Relaxed structures from a DFT study of the I2 stacking fault on (0001) in a random hcp Ru0.833W0.167 alloy

They can include metastable forms and reference structures, such as a clean host or a free molecule. Learned potentials proposed many of the starting structures, and made any amorphous part.

The alloy (Ru60W12), relaxed in r2SCAN:
72
Lattice="8.1821 -4.7239 0 0 9.4478 0 -1.3637 -0.7873 13.0277" pbc="T T T"
Ru 4.092 -2.383 1.109
Ru 6.772 -2.348 1.114
Ru 2.729 0.014 1.124
Ru 5.472 0 1.101
W 0.033 0.05 1.098
Ru 1.336 2.331 1.075
Ru 4.089 2.329 1.087
W 6.844 2.304 1.132
Ru -0.01 4.708 1.119
Ru 2.738 4.734 1.101
Ru 5.447 4.711 1.052
Ru 1.369 7.072 1.106
W 2.708 3.125 3.144
W 4.137 5.523 3.235
Ru 6.823 -3.92 3.27
Ru 2.707 -1.595 3.261
Ru 5.457 -1.578 3.27
Ru 1.373 0.785 3.299
Ru 4.087 0.786 3.273
Ru 6.824 0.789 3.284
Ru -0.024 3.147 3.26
Ru 5.457 3.147 3.261
Ru 1.355 5.514 3.256
Ru 0.006 7.872 3.266
Ru 4.087 -2.353 5.395
Ru 6.827 -2.364 5.394
Ru -0.017 0.016 5.393
Ru 2.725 0.001 5.392
Ru 5.463 0.009 5.417
Ru 6.816 2.344 5.381
Ru 1.36 2.38 5.398
W 4.127 2.35 5.412
Ru -0.012 4.711 5.398
Ru 5.465 4.723 5.436
Ru 1.382 7.076 5.422
W 2.711 4.77 5.491
W 1.342 0.819 7.513
Ru 6.836 -3.919 7.586
Ru 2.741 -1.599 7.566
Ru 5.466 -1.593 7.574
Ru 6.823 0.799 7.59
Ru -0.012 3.145 7.584
Ru 2.723 3.142 7.606
Ru 5.496 3.138 7.582
Ru 1.359 5.506 7.595
Ru 4.098 5.532 7.582
Ru 0.001 7.876 7.563
W 4.145 0.77 7.658
Ru 4.089 -2.36 9.73
Ru 6.825 -2.354 9.718
Ru 2.696 -0.008 9.74
Ru 5.474 -0.015 9.749
Ru 6.808 2.346 9.727
Ru 1.34 2.361 9.746
Ru 4.104 2.387 9.696
Ru -0.019 4.704 9.721
Ru 2.734 4.737 9.721
Ru 5.444 4.718 9.717
W 1.388 7.061 9.682
W -0.022 0.017 9.793
W 4.08 0.848 11.82
Ru 6.785 -3.882 11.883
Ru 5.463 -1.576 11.893
Ru 1.326 0.815 11.913
Ru 6.855 0.8 11.888
Ru -0.021 3.126 11.871
Ru 2.731 3.177 11.886
Ru 5.454 3.15 11.881
Ru 1.364 5.547 11.861
Ru 4.097 5.487 11.864
Ru -0.017 7.841 11.902
W 2.714 -1.611 11.983

The alloy (Ru60W12), relaxed in r2SCAN:
72
Lattice="8.1821 -4.7239 0 0 9.4478 0 0 -1.5746 13.0244" pbc="T T T"
Ru 6.814 -3.923 1.01
Ru 5.415 -1.612 1.013
Ru 8.161 -1.542 1.03
Ru 4.12 0.764 1.044
Ru 6.836 0.803 1.035
W 1.42 0.856 1.015
Ru 2.716 3.162 1.025
Ru 5.415 3.184 1.013
Ru 1.353 5.492 1.026
Ru 4.127 5.558 1.02
Ru 2.719 -1.618 1.059
W 8.107 3.088 1.068
W 4.005 2.289 3.124
W 5.553 4.771 3.202
Ru 4.064 -2.361 3.276
Ru 6.835 -2.386 3.294
Ru 0.02 0.004 3.284
Ru 2.76 -0.029 3.299
Ru 5.445 -0.015 3.278
Ru 1.317 2.388 3.291
Ru 6.801 2.367 3.282
Ru 0.049 4.737 3.267
Ru 2.724 4.717 3.293
Ru 1.339 7.039 3.28
Ru 5.447 -3.142 5.433
Ru 1.357 -0.787 5.433
Ru 4.092 -0.782 5.418
Ru 6.83 -0.776 5.441
Ru 0.001 1.569 5.423
Ru 2.724 1.591 5.414
W 5.488 1.572 5.418
Ru 8.177 1.555 5.438
Ru 1.352 3.924 5.42
Ru 6.824 3.931 5.439
Ru 2.74 6.295 5.442
W 4.094 3.98 5.478
W 2.699 0.03 7.494
Ru 1.364 7.087 7.548
Ru 4.103 -2.388 7.569
Ru 6.828 -2.383 7.555
Ru 0.016 0.007 7.585
Ru 1.35 2.357 7.572
Ru 4.087 2.354 7.601
Ru 6.844 2.352 7.575
Ru 0.004 4.731 7.559
Ru 2.73 4.706 7.579
Ru 5.457 4.73 7.563
W 5.514 -0.018 7.666
Ru 8.181 -3.141 9.748
Ru 5.462 1.599 9.737
Ru 4.101 3.944 9.747
W 2.736 6.249 9.668
Ru 5.442 -3.153 9.764
W 1.344 -0.757 9.832
Ru 4.069 -0.8 9.75
Ru 6.845 -0.805 9.758
Ru 2.701 1.583 9.765
Ru 8.163 1.559 9.761
Ru 1.353 3.919 9.757
Ru 6.81 3.935 9.753
Ru 8.175 -4.691 11.907
Ru 6.809 -2.359 11.9
Ru 2.734 0.033 11.888
W 5.506 0.041 11.885
Ru 1.344 2.355 11.88
Ru 4.066 2.38 11.881
Ru 6.829 2.367 11.876
Ru 0.024 4.737 11.886
Ru 2.74 4.735 11.899
Ru 5.454 4.712 11.875
Ru 1.354 7.086 11.907
W 4.075 -2.383 11.952

The alloy (Ru60W12), relaxed in r2SCAN:
72
Lattice="8.1821 -4.7239 0 0 9.4478 0 1.3637 -0.7873 13.0209" pbc="T T T"
Ru 5.459 -1.582 1.018
Ru 8.183 -1.556 1.047
W 1.372 0.812 1.022
Ru 6.829 0.782 1.026
Ru 2.705 3.16 1.019
Ru 5.431 3.155 1.02
Ru 1.379 5.506 1.047
Ru 4.104 5.52 1.037
Ru 6.817 5.502 1.024
Ru 4.1 0.788 1.054
W 8.127 3.121 1.051
Ru 2.731 7.857 1.07
Ru 8.184 -3.162 3.209
W 5.495 -3.064 3.168
Ru 4.096 -0.775 3.171
Ru 6.81 -0.791 3.21
Ru 2.743 1.586 3.228
Ru 5.463 1.565 3.168
Ru 8.237 1.582 3.188
Ru 1.37 3.913 3.181
W 4.043 3.878 3.192
Ru 6.829 3.955 3.246
Ru 2.695 6.286 3.192
Ru 1.325 8.628 3.191
Ru 6.849 -2.336 5.448
Ru 5.456 -0.029 5.402
Ru 1.387 2.329 5.433
W 6.832 2.328 5.37
Ru 4.073 2.36 5.424
Ru 2.705 4.72 5.443
Ru 8.173 4.727 5.422
Ru 1.371 7.058 5.432
Ru 2.711 0.013 5.453
Ru 8.177 0.006 5.471
W 5.452 4.779 5.487
Ru 4.085 7.073 5.463
W 4.077 0.812 7.52
Ru 6.825 -3.939 7.607
Ru 2.725 -1.574 7.612
Ru 5.469 -1.593 7.575
Ru 8.188 -1.597 7.593
Ru 1.373 0.791 7.608
Ru 2.717 3.145 7.594
Ru 5.458 3.141 7.606
Ru 8.201 3.146 7.595
Ru 1.371 5.526 7.6
Ru 4.087 5.491 7.604
W 6.867 0.783 7.663
Ru 6.815 -2.364 9.733
Ru 8.203 -0.013 9.739
Ru 1.371 2.37 9.729
Ru 4.068 2.369 9.746
Ru 6.818 2.384 9.734
Ru 2.724 4.712 9.749
Ru 5.463 4.731 9.742
Ru 8.171 4.725 9.743
W 4.11 7.044 9.661
Ru 1.337 7.071 9.746
W 2.696 0.036 9.823
Ru 5.437 -0.022 9.752
Ru 8.187 -1.571 11.908
Ru 1.344 0.829 11.935
Ru 4.097 0.823 11.903
W 6.865 0.83 11.905
Ru 2.712 3.148 11.92
Ru 5.432 3.159 11.929
Ru 8.184 3.159 11.885
Ru 1.386 5.518 11.906
Ru 4.096 5.531 11.918
Ru 6.82 5.498 11.911
Ru 2.718 7.857 11.912
W 5.442 -1.591 11.994

The alloy (Ru60W12), relaxed in r2SCAN:
72
Lattice="8.1821 -4.7239 0 0 9.4478 0 -1.3637 0.7873 13.0217" pbc="T T T"
Ru 6.826 -3.937 1.035
Ru 2.696 3.159 1.031
Ru 5.451 -1.589 1.061
W 1.381 0.822 1.055
Ru 4.107 0.781 1.089
Ru 6.831 0.79 1.071
Ru 5.437 3.134 1.052
Ru 0.001 3.172 1.069
Ru 1.382 5.507 1.064
Ru 4.097 5.529 1.067
W -0.04 7.832 1.074
Ru 2.74 7.851 1.077
W 5.49 -3.161 3.199
Ru 1.365 -0.788 3.185
Ru 4.086 -0.798 3.195
Ru 6.819 -0.793 3.204
Ru 0.003 1.588 3.191
Ru 2.743 1.572 3.226
Ru 5.45 1.57 3.183
Ru 1.354 3.949 3.205
W 4.066 3.892 3.153
Ru 6.829 3.934 3.211
Ru 0.014 6.297 3.219
Ru 2.722 6.292 3.21
Ru 5.436 -1.559 5.344
Ru 1.352 0.8 5.324
Ru 0.013 3.138 5.341
Ru 1.354 5.47 5.349
Ru 0.026 7.862 5.336
Ru 6.851 -3.914 5.397
Ru 2.755 -1.576 5.358
Ru 4.109 0.796 5.359
Ru 6.798 0.782 5.359
Ru 2.709 3.135 5.373
W 5.567 3.127 5.379
W 4.012 5.559 5.492
W 1.308 2.365 7.508
Ru 6.825 -2.369 7.612
Ru 2.751 -0.019 7.584
Ru 5.468 -0.002 7.594
W 4.142 2.364 7.649
Ru 6.823 2.353 7.596
Ru -0.012 4.727 7.626
Ru 2.709 4.731 7.629
Ru 5.479 4.758 7.602
Ru 1.386 7.063 7.608
Ru 4.051 7.1 7.626
Ru -0.026 9.448 7.603
W 1.376 8.628 9.671
Ru 4.088 -0.791 9.776
Ru 6.819 -0.779 9.764
W -0.03 1.609 9.832
Ru 2.707 1.569 9.753
Ru 5.467 1.563 9.767
Ru 1.346 3.931 9.778
Ru 6.794 3.917 9.771
Ru 4.077 3.952 9.769
Ru -0.004 6.29 9.773
Ru 2.732 6.306 9.791
Ru 5.438 6.306 9.767
Ru 6.801 -2.323 11.915
Ru 5.459 0.004 11.903
Ru 1.373 2.387 11.912
W 4.13 2.394 11.884
Ru 6.837 2.365 11.902
Ru -0.014 4.727 11.903
Ru 2.709 4.729 11.928
Ru 5.458 4.731 11.883
Ru 1.367 7.103 11.886
Ru 4.096 7.072 11.915
Ru -0.013 9.437 11.903
W 2.715 -0.02 11.968

The alloy (Ru60W12), relaxed in r2SCAN:
72
Lattice="8.1821 -4.7239 0 0 9.4478 0 0 1.5746 13.0236" pbc="T T T"
Ru 5.448 -1.575 1.035
W 1.372 0.818 1.028
Ru 6.829 0.787 1.049
W 8.146 3.111 1.045
Ru 2.69 3.153 1.017
Ru 1.377 5.503 1.047
Ru 6.826 5.509 1.031
Ru 8.179 -1.553 1.061
Ru 4.101 0.778 1.092
Ru 5.446 3.132 1.052
Ru 4.092 5.532 1.062
Ru 2.732 7.859 1.073
W 4.058 3.9 3.121
Ru 4.075 -0.804 3.197
Ru 0.013 1.6 3.238
Ru 5.452 1.57 3.213
Ru 1.337 3.94 3.219
Ru 6.818 3.923 3.249
Ru 0.013 6.309 3.231
W 5.504 6.312 3.199
Ru 1.364 8.658 3.235
Ru 6.824 -0.795 3.258
Ru 2.733 1.578 3.265
Ru 2.723 6.303 3.252
Ru 1.348 0.793 5.335
Ru 8.175 3.142 5.34
Ru 5.446 -1.55 5.362
Ru 4.085 0.794 5.376
Ru 6.817 0.809 5.361
W 5.477 3.141 5.411
Ru 0.014 3.15 5.387
Ru 2.719 3.172 5.36
Ru 1.355 5.507 5.367
Ru 6.821 5.519 5.394
W 4.073 5.564 5.449
Ru 2.744 7.87 5.374
Ru 4.108 -0.814 7.52
Ru 6.847 -0.824 7.525
Ru 0.031 1.558 7.53
W 2.704 1.622 7.459
Ru 8.178 1.591 7.502
Ru 6.848 3.941 7.532
Ru 1.365 3.966 7.517
Ru 5.465 6.316 7.52
Ru 1.356 8.653 7.499
W 5.529 1.477 7.644
Ru 4.081 3.935 7.572
Ru 2.719 6.291 7.561
W 2.708 -0.114 9.663
Ru 4.085 2.391 9.74
Ru 6.823 -2.334 9.774
Ru 5.461 -0.031 9.796
Ru 8.162 -0.006 9.771
W 1.316 2.439 9.828
Ru 6.813 2.406 9.772
Ru 2.745 4.723 9.78
Ru 5.441 4.686 9.757
Ru 8.167 4.694 9.79
Ru 1.354 7.073 9.799
Ru 4.09 7.102 9.805
Ru 8.171 -1.54 11.939
Ru 1.37 0.79 11.907
Ru 6.829 0.791 11.935
Ru 2.742 3.156 11.946
W 5.485 3.169 11.936
Ru 1.348 5.507 11.923
Ru 4.081 5.513 11.94
Ru 6.815 5.508 11.916
Ru 0.017 7.874 11.931
Ru 2.733 7.885 11.93
Ru 5.458 -1.597 11.951
W 4.065 0.769 11.956

The alloy (Ru60W12), relaxed in r2SCAN:
72
Lattice="8.1821 -4.7239 0 0 9.4478 0 1.3637 0.7873 13.0208" pbc="T T T"
Ru 5.433 -1.572 1.055
Ru 8.175 -1.569 1.093
W 1.377 0.802 1.073
Ru 4.099 0.777 1.081
Ru 6.825 0.782 1.081
Ru 2.691 3.131 1.05
Ru 5.433 3.128 1.097
W 8.143 3.104 1.058
Ru 1.381 5.496 1.083
Ru 4.093 5.532 1.076
Ru 6.831 5.504 1.056
Ru 2.724 7.86 1.11
W 4.058 3.911 3.121
Ru 8.191 -3.131 3.223
Ru 4.07 -0.806 3.19
Ru 6.818 -0.792 3.23
Ru 5.45 1.563 3.216
Ru 8.201 1.582 3.221
Ru 1.335 3.936 3.208
Ru 6.825 3.931 3.239
Ru 2.719 6.298 3.229
W 5.507 6.324 3.169
Ru 1.367 8.655 3.233
Ru 2.738 1.577 3.267
Ru 5.447 -1.559 5.393
Ru 8.193 -1.572 5.403
Ru 1.35 0.801 5.369
Ru 4.088 0.784 5.382
Ru 6.827 0.801 5.389
W 5.482 3.135 5.401
Ru 8.179 3.136 5.363
Ru 2.711 3.162 5.393
Ru 1.351 5.5 5.399
Ru 6.823 5.513 5.434
Ru 2.747 7.872 5.425
W 4.071 5.554 5.475
Ru 8.203 -3.128 7.531
Ru 4.097 -0.797 7.522
Ru 6.832 -0.798 7.532
W 2.716 1.59 7.505
Ru 8.186 1.585 7.536
Ru 1.355 3.941 7.533
Ru 4.101 3.926 7.549
Ru 6.852 3.936 7.541
Ru 5.459 6.31 7.536
Ru 1.382 8.666 7.523
W 5.511 1.562 7.599
Ru 2.721 6.309 7.556
Ru 5.484 -1.56 9.676
Ru 8.178 -1.567 9.675
Ru 4.074 0.832 9.711
Ru 6.845 0.768 9.738
Ru 8.193 3.13 9.668
Ru 2.728 3.153 9.718
Ru 5.453 3.153 9.701
Ru 1.336 5.49 9.678
Ru 4.096 5.521 9.665
Ru 6.791 5.522 9.703
W 2.774 7.838 9.731
W 1.275 0.807 9.775
Ru 2.715 0 11.927
W 5.374 -0.048 11.915
Ru 1.397 2.414 11.942
Ru 4.084 2.355 11.887
W 6.874 2.41 11.93
Ru 8.136 4.739 11.9
Ru 1.394 7.041 11.943
Ru 4.092 7.102 11.933
Ru 6.835 -2.398 11.956
Ru 8.215 0 11.95
Ru 2.68 4.708 11.961
Ru 5.456 4.74 11.975

The alloy (Ru60W12), relaxed in r2SCAN:
72
Lattice="8.1829 -4.7244 0 0 9.4487 0 -1.3638 -0.7874 13.0155" pbc="T T T"
W 1.251 7.11 1.002
Ru 4.158 -2.366 1.109
Ru 6.794 -2.357 1.104
Ru 0.015 0.01 1.127
Ru 2.69 0.049 1.103
Ru 5.486 -0.022 1.067
Ru 1.373 2.348 1.126
Ru 6.789 2.339 1.12
Ru 4.071 2.364 1.083
Ru -0.032 4.733 1.146
W 2.784 4.679 1.104
Ru 5.484 4.743 1.125
W 2.744 -1.617 3.17
Ru 6.83 -3.928 3.28
Ru 5.465 -1.558 3.261
Ru 1.349 0.786 3.283
W 4.131 0.805 3.267
Ru 6.829 0.805 3.26
Ru 0.004 3.147 3.259
Ru 2.703 3.144 3.29
Ru 5.451 3.155 3.253
Ru 1.392 5.512 3.26
Ru 4.088 5.504 3.258
Ru -0.023 7.908 3.259
Ru 6.811 -2.358 5.365
Ru -0.005 0.013 5.426
Ru 2.733 0.007 5.399
Ru 5.457 0.007 5.422
Ru 1.358 2.366 5.409
Ru 4.095 2.366 5.4
Ru 6.806 2.358 5.393
Ru -0.024 4.726 5.407
Ru 2.722 4.735 5.39
Ru 5.461 4.71 5.407
W 1.312 7.088 5.374
W 4.137 -2.37 5.456
Ru 0.001 3.142 7.543
W 2.764 3.112 7.531
Ru 6.802 -3.941 7.572
Ru 2.732 -1.572 7.593
Ru 5.474 -1.583 7.619
Ru 1.359 0.78 7.585
Ru 4.079 0.776 7.55
Ru 6.811 0.808 7.589
Ru 5.485 3.16 7.592
W 1.324 5.497 7.634
Ru 4.113 5.507 7.592
Ru 0.001 7.862 7.565
Ru 4.096 -2.354 9.716
Ru 6.832 -2.379 9.698
W -0.014 -0.023 9.728
Ru 2.747 0.007 9.726
Ru 5.436 -0.01 9.706
Ru 4.11 2.339 9.711
Ru 6.819 2.372 9.716
Ru -0.025 4.713 9.727
Ru 2.727 4.721 9.738
Ru 5.45 4.714 9.738
Ru 1.386 7.072 9.714
W 1.364 2.404 9.765
Ru 6.821 -3.938 11.877
W 2.631 -1.565 11.908
W 5.53 -1.579 11.882
Ru 1.348 0.826 11.903
Ru 4.083 0.809 11.869
Ru 6.821 0.801 11.855
Ru -0.038 3.146 11.905
Ru 2.811 3.155 11.87
Ru 5.437 3.154 11.869
Ru 1.348 5.483 11.852
Ru 4.112 5.507 11.886
Ru 0.017 7.867 11.891

The alloy (Ru60W12), relaxed in r2SCAN:
72
Lattice="8.1829 -4.7244 0 0 9.4487 0 0 -1.5748 13.0153" pbc="T T T"
Ru 6.812 -3.909 1.034
Ru 1.38 0.784 1.011
Ru 4.092 0.818 1.046
Ru 6.849 0.769 1.015
Ru 2.738 3.133 0.996
Ru 5.434 3.123 1.027
Ru 8.145 3.145 1.005
W 4.135 5.438 0.981
Ru 1.331 5.534 1.022
Ru 5.487 -1.598 1.059
Ru 8.153 -1.568 1.062
W 2.615 -1.547 1.112
W 4.111 -2.362 3.216
W 5.489 0.08 3.237
Ru 5.495 4.692 3.246
Ru 8.181 -4.693 3.295
Ru 6.849 -2.37 3.256
Ru 2.718 0.004 3.291
Ru 1.355 2.346 3.287
Ru 4.059 2.394 3.293
Ru 6.827 2.37 3.283
Ru 0.028 4.713 3.273
Ru 2.722 4.721 3.261
Ru 1.321 7.096 3.27
Ru 8.174 -3.153 5.414
Ru 1.357 -0.772 5.441
Ru 4.091 -0.779 5.421
Ru 6.81 -0.786 5.439
Ru 2.724 1.573 5.437
Ru 5.449 1.571 5.419
Ru 8.165 1.558 5.43
Ru 1.345 3.942 5.436
Ru 6.826 3.921 5.436
Ru 4.085 3.962 5.411
W 2.688 6.294 5.393
W 5.485 -3.173 5.456
Ru 8.163 -4.729 7.549
Ru 5.443 -0.01 7.536
W 4.13 2.334 7.504
Ru 1.367 2.359 7.547
Ru 1.365 7.077 7.544
Ru 4.096 -2.354 7.601
Ru 6.842 -2.361 7.601
Ru 2.726 -0.014 7.572
Ru 8.175 0.018 7.568
Ru 6.841 2.371 7.578
W 2.686 4.714 7.626
Ru 5.48 4.716 7.58
Ru 5.464 -3.14 9.699
Ru 6.81 -0.784 9.747
Ru 0.01 1.565 9.723
Ru 1.342 3.937 9.749
Ru 2.747 6.293 9.745
W 1.332 -0.812 9.753
Ru 4.122 -0.776 9.756
W 2.718 1.612 9.786
Ru 5.479 1.56 9.751
Ru 8.18 1.577 9.757
Ru 4.086 3.93 9.773
Ru 6.817 3.921 9.754
Ru 8.176 -4.734 11.888
W 4.081 -2.346 11.87
W 6.867 -2.35 11.884
Ru 2.711 -0.006 11.892
Ru 5.464 -0.002 11.877
Ru 1.357 2.372 11.917
Ru 4.106 2.351 11.87
Ru 6.812 2.38 11.897
Ru 0.015 4.741 11.889
Ru 2.74 4.72 11.875
Ru 5.478 4.726 11.872
Ru 1.377 7.087 11.898

The alloy (Ru60W12), relaxed in r2SCAN:
72
Lattice="8.1829 -4.7244 0 0 9.4487 0 1.3638 -0.7874 13.0172" pbc="T T T"
Ru 5.456 -1.574 1.048
Ru 1.371 0.791 1.039
Ru 4.093 0.793 1.049
Ru 6.809 0.779 1.031
Ru 8.149 3.141 1.041
Ru 2.722 3.151 1.034
Ru 5.455 3.162 1.013
Ru 1.35 5.51 1.024
W 4.127 5.515 1.042
Ru 6.823 5.5 1.018
Ru 8.185 -1.58 1.051
W 2.682 -1.546 1.068
Ru 8.21 -3.121 3.178
Ru 6.853 -0.786 3.164
Ru 2.704 1.576 3.178
Ru 8.222 1.572 3.179
W 5.506 1.677 3.207
Ru 1.361 3.902 3.182
Ru 6.81 3.934 3.19
Ru 4.081 3.956 3.214
Ru 2.703 6.285 3.189
Ru 5.484 6.275 3.228
Ru 1.359 8.639 3.189
W 4.137 -0.784 3.254
W 6.868 -2.357 5.427
Ru 5.448 0.025 5.421
Ru 1.341 2.348 5.424
Ru 6.843 2.339 5.429
Ru 4.075 2.353 5.444
Ru 2.698 4.703 5.434
Ru 5.439 4.696 5.397
Ru 1.365 7.094 5.426
W 4.015 7.054 5.416
Ru 2.702 0.004 5.461
Ru 8.172 0.015 5.47
Ru 8.161 4.718 5.452
W 5.491 3.107 7.528
Ru 2.733 -1.578 7.588
Ru 5.457 -1.572 7.609
Ru 8.193 -1.568 7.608
Ru 1.341 0.788 7.591
Ru 4.092 0.775 7.583
Ru 6.816 0.776 7.589
Ru 2.732 3.147 7.593
Ru 8.203 3.162 7.61
Ru 1.363 5.529 7.6
W 4.066 5.498 7.628
Ru 6.826 5.505 7.589
Ru 6.83 -2.36 9.693
W 2.696 -0.024 9.73
Ru 5.476 0.019 9.743
Ru 8.177 0.005 9.745
Ru 1.369 2.354 9.707
Ru 6.836 2.351 9.723
Ru 2.7 4.726 9.732
Ru 8.174 4.711 9.726
Ru 1.364 7.084 9.741
Ru 4.109 -2.366 9.751
W 4.082 2.401 9.777
Ru 5.455 4.72 9.78
W 5.449 -1.549 11.85
Ru 6.841 -3.945 11.904
Ru 2.732 -1.576 11.931
W 8.233 -1.564 11.903
Ru 1.35 0.776 11.929
Ru 4.066 0.791 11.918
Ru 6.817 0.792 11.913
Ru 5.46 3.148 11.898
Ru 8.18 3.165 11.916
Ru 1.38 5.537 11.924
Ru 4.092 5.5 11.888
Ru 2.717 3.155 11.957

The alloy (Ru60W12), relaxed in r2SCAN:
72
Lattice="8.1829 -4.7244 0 0 9.4487 0 -1.3638 0.7874 13.0141" pbc="T T T"
Ru 5.471 -1.559 1.063
Ru 1.37 0.794 1.06
Ru 4.093 0.805 1.067
Ru 6.819 0.777 1.06
Ru 0.004 3.145 1.094
Ru 2.718 3.149 1.061
Ru 5.455 3.151 1.055
Ru 1.343 5.499 1.057
W 4.133 5.506 1.061
Ru 6.829 5.496 1.066
Ru -0.039 7.868 1.061
W 2.653 7.894 1.076
Ru 1.336 -0.764 3.202
W 4.102 -0.834 3.189
Ru 6.835 -0.77 3.189
Ru 0.002 1.578 3.205
Ru 2.718 1.576 3.204
W 5.496 1.595 3.238
Ru 1.365 3.928 3.188
Ru 4.082 3.929 3.195
Ru 6.811 3.926 3.193
Ru 0.028 6.317 3.197
Ru 2.75 6.286 3.194
Ru 5.453 6.298 3.205
Ru 6.849 -3.954 5.341
Ru 1.363 0.781 5.349
Ru 2.781 3.131 5.338
Ru 4.103 5.497 5.328
W 5.576 -1.575 5.436
Ru 4.076 0.798 5.365
Ru 6.836 0.809 5.35
Ru 0.005 3.138 5.36
Ru 5.41 3.145 5.381
Ru 1.337 5.475 5.364
W 2.652 7.835 5.409
Ru -0.004 7.857 5.357
W 2.833 4.718 7.492
Ru 6.799 -2.363 7.595
Ru 4.097 -2.34 7.608
Ru 0.015 -0.008 7.566
Ru 2.71 0.011 7.625
Ru 5.467 0.003 7.617
Ru 1.375 2.354 7.602
Ru 4.07 2.374 7.59
Ru 6.786 2.369 7.612
Ru -0.009 4.711 7.591
Ru 5.483 4.757 7.625
W 1.256 7.096 7.658
Ru 4.097 -0.777 9.746
Ru 6.83 -0.8 9.743
Ru 1.379 -0.788 9.782
W -0.02 1.555 9.763
Ru 2.742 1.59 9.763
Ru 5.443 1.583 9.782
Ru 4.102 3.93 9.758
Ru 6.817 3.939 9.755
W 1.359 3.991 9.751
Ru -0.035 6.299 9.768
Ru 2.718 6.298 9.773
Ru 5.448 6.282 9.761
Ru 6.804 -2.372 11.925
Ru -0.006 0.004 11.902
W 2.715 0.02 11.867
W 5.507 0.01 11.863
Ru 1.335 2.375 11.895
Ru 4.09 2.373 11.912
Ru 6.83 2.386 11.91
Ru -0.011 4.722 11.932
Ru 2.727 4.721 11.892
Ru 5.453 4.736 11.895
Ru 1.365 7.066 11.885
Ru 4.106 7.071 11.899

The alloy (Ru60W12), relaxed in r2SCAN:
72
Lattice="8.1829 -4.7244 0 0 9.4487 0 0 1.5748 13.0185" pbc="T T T"
Ru 1.374 0.794 1.039
Ru 6.814 0.778 1.031
Ru 8.142 3.139 1.049
Ru 5.457 3.156 1.035
W 4.132 5.505 1.041
Ru 6.836 5.504 1.036
Ru 5.471 -1.571 1.068
Ru 8.181 -1.583 1.07
Ru 4.089 0.813 1.057
Ru 2.715 3.148 1.061
Ru 1.33 5.494 1.054
W 2.643 7.887 1.07
W 4.111 -0.809 3.156
Ru 6.837 -0.779 3.211
Ru 0 1.581 3.243
Ru 2.72 1.58 3.245
W 5.499 1.61 3.242
Ru 1.358 3.929 3.212
Ru 4.068 3.933 3.243
Ru 6.817 3.934 3.222
Ru 0.024 6.313 3.232
Ru 2.74 6.285 3.216
Ru 5.464 6.284 3.24
Ru 1.317 8.691 3.228
W 2.676 7.882 5.345
W 5.478 -1.593 5.434
Ru 8.171 -1.569 5.358
Ru 1.367 0.806 5.36
Ru 4.092 0.809 5.375
Ru 6.818 0.789 5.355
Ru 8.175 3.135 5.382
Ru 2.725 3.158 5.361
Ru 5.444 3.164 5.372
Ru 1.35 5.503 5.371
Ru 4.083 5.517 5.362
Ru 6.829 5.496 5.376
Ru 8.156 -3.109 7.508
Ru 4.08 -0.764 7.545
Ru 6.876 -0.826 7.545
Ru 2.726 1.545 7.53
Ru 5.446 1.579 7.501
Ru 1.352 3.936 7.51
W 4.148 3.856 7.534
Ru 6.825 3.951 7.511
Ru 0.019 6.298 7.528
W 2.705 6.348 7.548
Ru 5.499 6.29 7.537
Ru 1.361 8.65 7.519
W 1.356 2.29 9.745
Ru 0.012 4.729 9.729
Ru 6.806 -2.358 9.77
Ru 2.728 -0.034 9.771
Ru 5.48 0.01 9.756
Ru 6.813 2.347 9.786
Ru 4.117 2.358 9.758
Ru 5.471 4.73 9.785
Ru 8.16 4.731 9.789
W 2.739 4.775 9.818
Ru 1.309 7.098 9.766
Ru 4.104 7.088 9.793
Ru 5.471 -1.593 11.923
Ru 8.179 -1.584 11.942
Ru 1.37 0.798 11.928
W 4.07 0.806 11.881
W 6.864 0.798 11.902
Ru 5.457 3.149 11.921
Ru 2.704 3.158 11.918
Ru 1.352 5.517 11.936
Ru 4.097 5.506 11.948
Ru 6.819 5.521 11.922
Ru 2.732 7.848 11.932
Ru 0.02 7.891 11.936

The alloy (Ru60W12), relaxed in r2SCAN:
72
Lattice="8.1829 -4.7244 0 0 9.4487 0 1.3638 0.7874 13.019" pbc="T T T"
Ru 5.463 -1.568 1.068
Ru 8.178 -1.58 1.087
Ru 1.378 0.796 1.074
Ru 4.075 0.805 1.073
Ru 6.811 0.775 1.061
Ru 8.144 3.135 1.079
Ru 2.717 3.154 1.109
Ru 5.446 3.165 1.071
Ru 1.332 5.502 1.083
W 4.132 5.516 1.052
Ru 6.829 5.512 1.078
W 2.65 7.901 1.088
Ru 8.189 -3.143 3.23
W 4.125 -0.812 3.177
Ru 6.833 -0.781 3.202
Ru 2.717 1.578 3.233
W 5.497 1.612 3.213
Ru 8.195 1.593 3.2
Ru 1.361 3.939 3.213
Ru 4.066 3.934 3.232
Ru 6.817 3.945 3.212
Ru 2.735 6.285 3.22
Ru 5.467 6.286 3.211
Ru 1.323 8.694 3.217
W 2.673 7.882 5.347
Ru 8.178 -1.568 5.367
Ru 1.363 0.804 5.403
Ru 4.091 0.812 5.389
Ru 6.82 0.79 5.398
Ru 8.171 3.137 5.394
Ru 2.72 3.156 5.398
Ru 5.456 3.157 5.399
Ru 1.34 5.506 5.401
Ru 4.09 5.521 5.361
Ru 6.824 5.495 5.402
W 5.503 -1.585 5.472
Ru 8.179 -3.149 7.526
Ru 4.089 -0.785 7.527
Ru 6.846 -0.792 7.545
Ru 2.719 1.566 7.54
Ru 5.453 1.566 7.521
Ru 8.175 1.595 7.524
Ru 1.368 3.936 7.536
W 4.123 3.889 7.5
Ru 6.846 3.95 7.541
Ru 5.469 6.287 7.542
Ru 1.37 8.646 7.52
W 2.704 6.281 7.585
Ru 5.454 -1.55 9.674
Ru 8.167 -1.584 9.684
W 1.319 0.711 9.693
Ru 6.798 0.75 9.7
Ru 4.094 0.82 9.677
Ru 5.453 3.131 9.673
Ru 8.186 3.146 9.695
Ru 4.098 5.488 9.732
Ru 6.804 5.514 9.694
Ru 1.34 5.55 9.692
Ru 2.752 7.866 9.711
W 2.697 3.192 9.774
Ru 6.853 -2.408 11.908
Ru 2.751 -0.001 11.946
W 5.446 0.013 11.876
W 8.3 -0.024 11.89
Ru 4.092 2.372 11.921
Ru 5.483 4.7 11.93
Ru 8.139 4.745 11.94
Ru 1.4 7.118 11.942
Ru 4.063 7.07 11.922
Ru 1.373 2.344 11.953
Ru 6.832 2.366 11.967
Ru 2.736 4.751 11.965
